Relaxed structures: PdIn on AlSb(001)

The contact is strained to fit the semiconductor's face, in one or more orientations, and the learned potential PET-MAD chose the terminations. DFT then relaxed each cell, with the semiconductor's middle held.

A periodic cell with two interfaces (Al18In16Pd22Sb14), relaxed in r2SCAN:
70
Lattice="4.3701 4.3701 0 -4.3701 4.3701 0 1.7768 -2.181 39.438" pbc="T T T"
Al -2.185 2.185 0.772
Al 2.185 2.185 0.772
Sb -2.185 4.37 2.318
Sb 2.185 4.37 2.318
Al 0 0 3.863
Al 0 4.37 3.863
Sb 0 2.185 5.408
Sb 0 6.555 5.408
Al -2.16 2.186 6.96
Al 2.21 2.187 6.961
Sb -3.036 4.372 8.265
Sb 1.331 4.372 8.266
Pd -2.1 2.185 9.507
Pd 2.269 2.188 9.507
Al -0.63 4.371 10.113
Al 3.741 4.372 10.109
Pd -2.744 4.372 11.361
Pd 1.631 4.371 11.365
Pd -0.345 2.186 11.621
Pd -0.344 6.555 11.62
In 1.816 2.184 13.243
In 1.816 6.557 13.243
In -0.39 4.371 13.325
In 3.98 4.37 13.323
Pd -0.387 2.185 15.027
Pd -0.387 6.556 15.03
Pd -2.545 4.371 15.128
Pd 1.827 4.371 15.124
In 1.805 2.186 16.873
In -0.364 4.37 16.882
In 4.005 4.371 16.882
In 1.807 6.555 16.873
Pd 1.825 0.001 18.637
Pd 1.825 4.371 18.64
Pd -0.384 2.185 18.698
Pd 3.986 2.186 18.693
In 1.805 2.185 20.461
In -0.367 4.372 20.459
In 4.004 4.37 20.459
In 1.803 6.556 20.461
Pd -0.386 2.187 22.233
Pd 3.984 2.186 22.24
Pd 1.819 0.001 22.261
Pd 1.819 4.371 22.259
In 1.794 2.187 24.013
In -0.382 4.368 24.038
In 3.987 4.374 24.038
In 1.8 6.556 24.013
Pd -0.394 2.186 25.745
Pd 3.976 2.186 25.727
Pd 1.777 0.001 26.142
Pd 1.777 4.372 26.143
Al 1.801 2.186 27.221
Al 1.785 6.556 27.222
Al -0.404 4.374 27.444
Al 3.966 4.369 27.444
Sb -0.398 2.187 29.337
Sb 3.973 2.187 29.341
Al 1.784 2.189 30.958
Al 1.788 6.559 30.958
Sb 1.778 0.004 32.487
Sb 1.778 4.374 32.487
Al -0.408 4.374 34.03
Al 3.962 4.374 34.03
Sb -0.408 2.189 35.575
Sb 3.962 2.189 35.575
Al 1.777 2.189 37.12
Al 1.777 6.559 37.12
Sb 1.777 0.004 38.665
Sb 1.777 4.374 38.665

A periodic cell with two interfaces (Al46In36Pd47Sb39), relaxed in r2SCAN:
168
Lattice="4.3701 8.7402 0 -8.7402 4.3701 0 -3.1355 -1.4372 40.0753" pbc="T T T"
Al -2.185 2.185 0.772
Al -6.555 6.555 0.772
Al -2.185 6.555 0.772
Al 2.185 6.555 0.772
Al -2.185 10.925 0.772
Sb -6.555 4.37 2.318
Sb -2.185 4.37 2.318
Sb -6.555 8.74 2.318
Sb -2.185 8.74 2.318
Sb 2.185 8.74 2.318
Al -8.74 4.37 3.863
Al -4.37 4.37 3.863
Al 0 4.37 3.863
Al -4.37 8.74 3.863
Al 0 8.74 3.863
Sb -4.37 2.185 5.408
Sb 0 2.185 5.408
Sb -4.37 6.555 5.408
Sb 0 6.555 5.408
Sb -4.37 10.925 5.408
Al -6.56 6.619 6.917
Al -2.181 6.603 6.938
Al -2.192 2.157 6.991
Al 2.185 6.626 6.96
Al -2.182 10.875 6.971
Sb -6.621 4.409 8.379
Sb -2.171 4.419 8.444
Sb -6.582 8.807 8.467
Sb -2.106 8.704 8.602
Sb 2.202 8.74 8.636
Al -4.434 4.513 9.829
Al -0.023 4.411 10.026
Al -4.4 8.799 9.995
Al -8.634 4.483 10.126
Al 0.059 8.557 10.292
Sb -4.45 2.344 11.399
Sb -4.646 6.61 11.47
Sb -4.155 10.959 11.549
Sb -0.152 2.328 11.663
Sb -0.198 6.237 12.017
Pd 0.432 8.714 12.819
Al 2.575 7.246 13.14
Al -2.453 2.219 13.232
Al -2.682 6.196 13.221
Al -6.855 7.708 13.172
Al -2.123 9.824 13.208
Al -5.473 3.698 13.541
Pd -5.256 6.082 14.081
Pd -7.845 2.965 14.183
Pd 1.273 5.474 14.189
Pd -0.369 3.032 14.51
Pd -4.632 8.926 14.483
Pd -1.679 0.331 14.744
Pd -3.151 4.237 14.672
Pd -1.757 7.913 14.712
Pd -4.616 1.712 14.961
In -8.007 5.236 15.848
In -0.933 5.356 15.982
In -6.743 8.078 16.121
In 0.548 8.127 16.146
In -5.398 11.088 16.096
In -3.783 6.8 16.231
In -2.57 9.92 16.304
In -2.313 2.37 16.427
In -5.269 3.964 16.404
Pd 1.258 5.978 17.733
Pd -1.654 7.598 17.831
Pd -1.677 0.122 17.862
Pd -0.146 3.228 17.862
Pd -2.982 4.649 17.918
Pd -6.137 6.083 17.91
Pd -4.656 8.95 17.882
Pd -4.617 1.638 17.958
Pd -7.514 3.304 17.963
In -2.388 2.412 19.517
In -5.281 3.895 19.549
In -8.31 5.395 19.503
In -0.873 5.389 19.472
In -3.866 6.802 19.477
In 0.521 8.205 19.5
In -6.793 8.292 19.522
In -2.453 9.75 19.508
In -5.336 11.152 19.5
Pd -1.726 0.23 21.147
Pd -3.073 4.639 21.093
Pd -6.075 6.093 21.081
Pd -1.72 7.554 21.087
Pd -4.588 1.686 21.156
Pd -7.491 3.2 21.164
Pd -0.234 3.201 21.188
Pd 1.26 6.063 21.242
Pd -4.629 8.98 21.164
In -2.426 2.456 22.794
In -5.31 3.976 22.793
In -8.214 5.356 22.814
In -0.971 5.41 22.807
In -3.889 6.777 22.795
In -6.776 8.2 22.84
In 0.473 8.255 22.81
In -2.42 9.717 22.777
In -5.303 11.217 22.804
Pd -1.699 0.343 24.45
Pd -4.584 1.78 24.427
Pd -7.451 3.121 24.399
Pd -0.251 3.173 24.397
Pd -3.129 4.614 24.438
Pd 1.312 5.993 24.418
Pd -1.817 7.606 24.431
Pd -4.616 8.967 24.43
Pd -5.965 6.193 24.618
In 0.479 8.308 25.881
In -5.295 3.879 26.048
In -8.194 5.326 25.977
In -0.949 5.38 25.964
In -5.226 11.076 26.042
In -3.89 7.03 26.244
In -2.347 9.86 26.19
In -2.341 2.449 26.261
In -6.894 8.227 26.333
Pd -3.124 4.843 27.563
Pd 1.15 6.267 27.553
Pd -10.199 4.404 27.656
Pd -6.139 5.786 27.845
Pd -1.506 7.727 27.757
Al -3.671 0.029 28.736
Al -0.92 5.219 28.811
Pd -7.652 3.303 28.889
Al -8.528 5.767 28.853
Al -3.336 9.354 28.861
Pd -2.822 2.333 28.99
Al -5.017 3.818 28.986
Pd -7.511 8.108 29.111
Sb -5.803 11.064 29.533
Pd -5.534 1.477 29.701
Sb -4.95 7.276 29.792
Pd -3.151 4.962 30.401
Sb -1.157 7.494 30.493
Sb -0.923 3.137 30.705
Al -7.043 2.847 31.248
Al -3.844 2.617 31.276
Al 1.293 7.315 31.621
Al -7.118 7.39 31.603
Al -3.36 7.23 31.978
Sb -7.423 5.039 32.963
Sb -3.133 0.779 33.123
Sb -3.192 9.617 33.133
Sb -3.176 4.874 33.166
Sb -7.469 9.512 33.172
Al -5.321 0.748 34.667
Al -9.691 5.118 34.667
Al -5.321 5.118 34.667
Al -0.95 5.118 34.667
Al -5.321 9.488 34.667
Sb -9.691 2.933 36.213
Sb -5.321 2.933 36.213
Sb -0.95 2.933 36.213
Sb -5.321 7.303 36.213
Sb -0.95 7.303 36.213
Al -7.506 2.933 37.758
Al -3.136 2.933 37.758
Al -7.506 7.303 37.758
Al -3.136 7.303 37.758
Al 1.235 7.303 37.758
Sb -3.136 0.748 39.303
Sb -7.506 5.118 39.303
Sb -3.136 5.118 39.303
Sb -7.506 9.488 39.303
Sb -3.136 9.488 39.303

A periodic cell with two interfaces (Al26In22Pd24Sb21), relaxed in r2SCAN:
93
Lattice="4.3701 4.3701 0 -8.7402 4.3701 0 -4.8935 0.5365 37.6654" pbc="T T T"
Al -2.185 2.185 0.772
Al -6.555 6.555 0.772
Al -2.185 6.555 0.772
Sb -6.555 4.37 2.318
Sb -2.185 4.37 2.318
Sb 2.185 4.37 2.318
Al -8.74 4.37 3.863
Al -4.37 4.37 3.863
Al 0 4.37 3.863
Sb -4.37 2.185 5.408
Sb 0 2.185 5.408
Sb -4.37 6.555 5.408
Al -2.212 2.244 6.946
Al -6.53 6.499 6.932
Al -2.188 6.556 6.982
Sb 2.176 4.36 8.376
Sb -6.577 4.377 8.557
Sb -2.188 4.373 8.582
Al 0.081 3.511 9.83
Al -8.858 5.196 9.84
Al -4.401 4.279 10.152
Pd 2.093 4.274 11.249
In -2.624 2.52 11.945
Pd 0.078 2.182 12.004
In -8.052 3.658 12.098
Pd -3.115 5.298 12.136
In -5.892 6.027 12.087
Pd -5.257 3.094 12.208
Al -0.405 4.888 12.243
Pd -1.506 3.734 14.226
Pd -7.001 4.855 14.447
In -9.723 5.361 14.378
In -7.504 7.596 14.357
Pd -3.738 1.558 14.484
In -4.261 4.294 14.527
In -2.094 6.471 14.521
Pd -4.805 7.009 14.683
In -2.588 2.653 16.768
In -0.445 4.793 16.776
Pd -6.446 8.66 16.792
Pd -5.333 3.154 16.9
Pd -3.185 5.405 16.904
Pd -8.61 6.448 16.875
In -8.073 3.757 16.977
In -5.919 5.909 16.965
Pd -3.739 1.567 19.119
Pd -1.496 3.702 19.134
In -4.24 4.29 19.27
In -9.739 5.338 19.262
In -2.096 6.453 19.278
In -7.499 7.579 19.251
Pd -6.997 4.839 19.413
Pd -4.799 6.996 19.399
In -2.609 2.625 21.541
Pd -5.334 3.172 21.537
In -0.413 4.829 21.549
Pd -8.621 6.495 21.558
In -8.042 3.733 21.826
Pd -3.167 5.364 21.757
In -5.922 5.879 21.812
Pd -6.409 8.616 21.888
Al -7.61 7.513 23.848
Pd -3.608 1.508 23.914
Pd -1.416 3.636 23.888
In -6.323 2.04 24.11
In -4.346 4.27 24.052
Pd -4.935 7.038 24.138
In -9.574 5.378 24.159
Pd -6.977 4.967 24.859
Al -2.609 2.744 25.932
Al -7.916 2.853 26.28
Al -6.239 7.004 26.298
Sb -11.433 4.922 27.538
Sb -2.743 4.918 27.552
Sb -7.075 4.924 27.755
Al -0.53 4.914 29.098
Al -4.843 4.851 29.209
Al -9.322 4.964 29.196
Sb -4.885 2.674 30.725
Sb -9.272 7.14 30.718
Sb -4.894 7.095 30.696
Al -7.079 2.722 32.258
Al -2.708 2.722 32.258
Al -7.079 7.092 32.258
Sb -11.449 4.907 33.803
Sb -7.079 4.907 33.803
Sb -2.708 4.907 33.803
Al -9.264 4.907 35.348
Al -4.893 4.907 35.348
Al -0.523 4.907 35.348
Sb -4.893 2.722 36.893
Sb -9.264 7.092 36.893
Sb -4.893 7.092 36.893
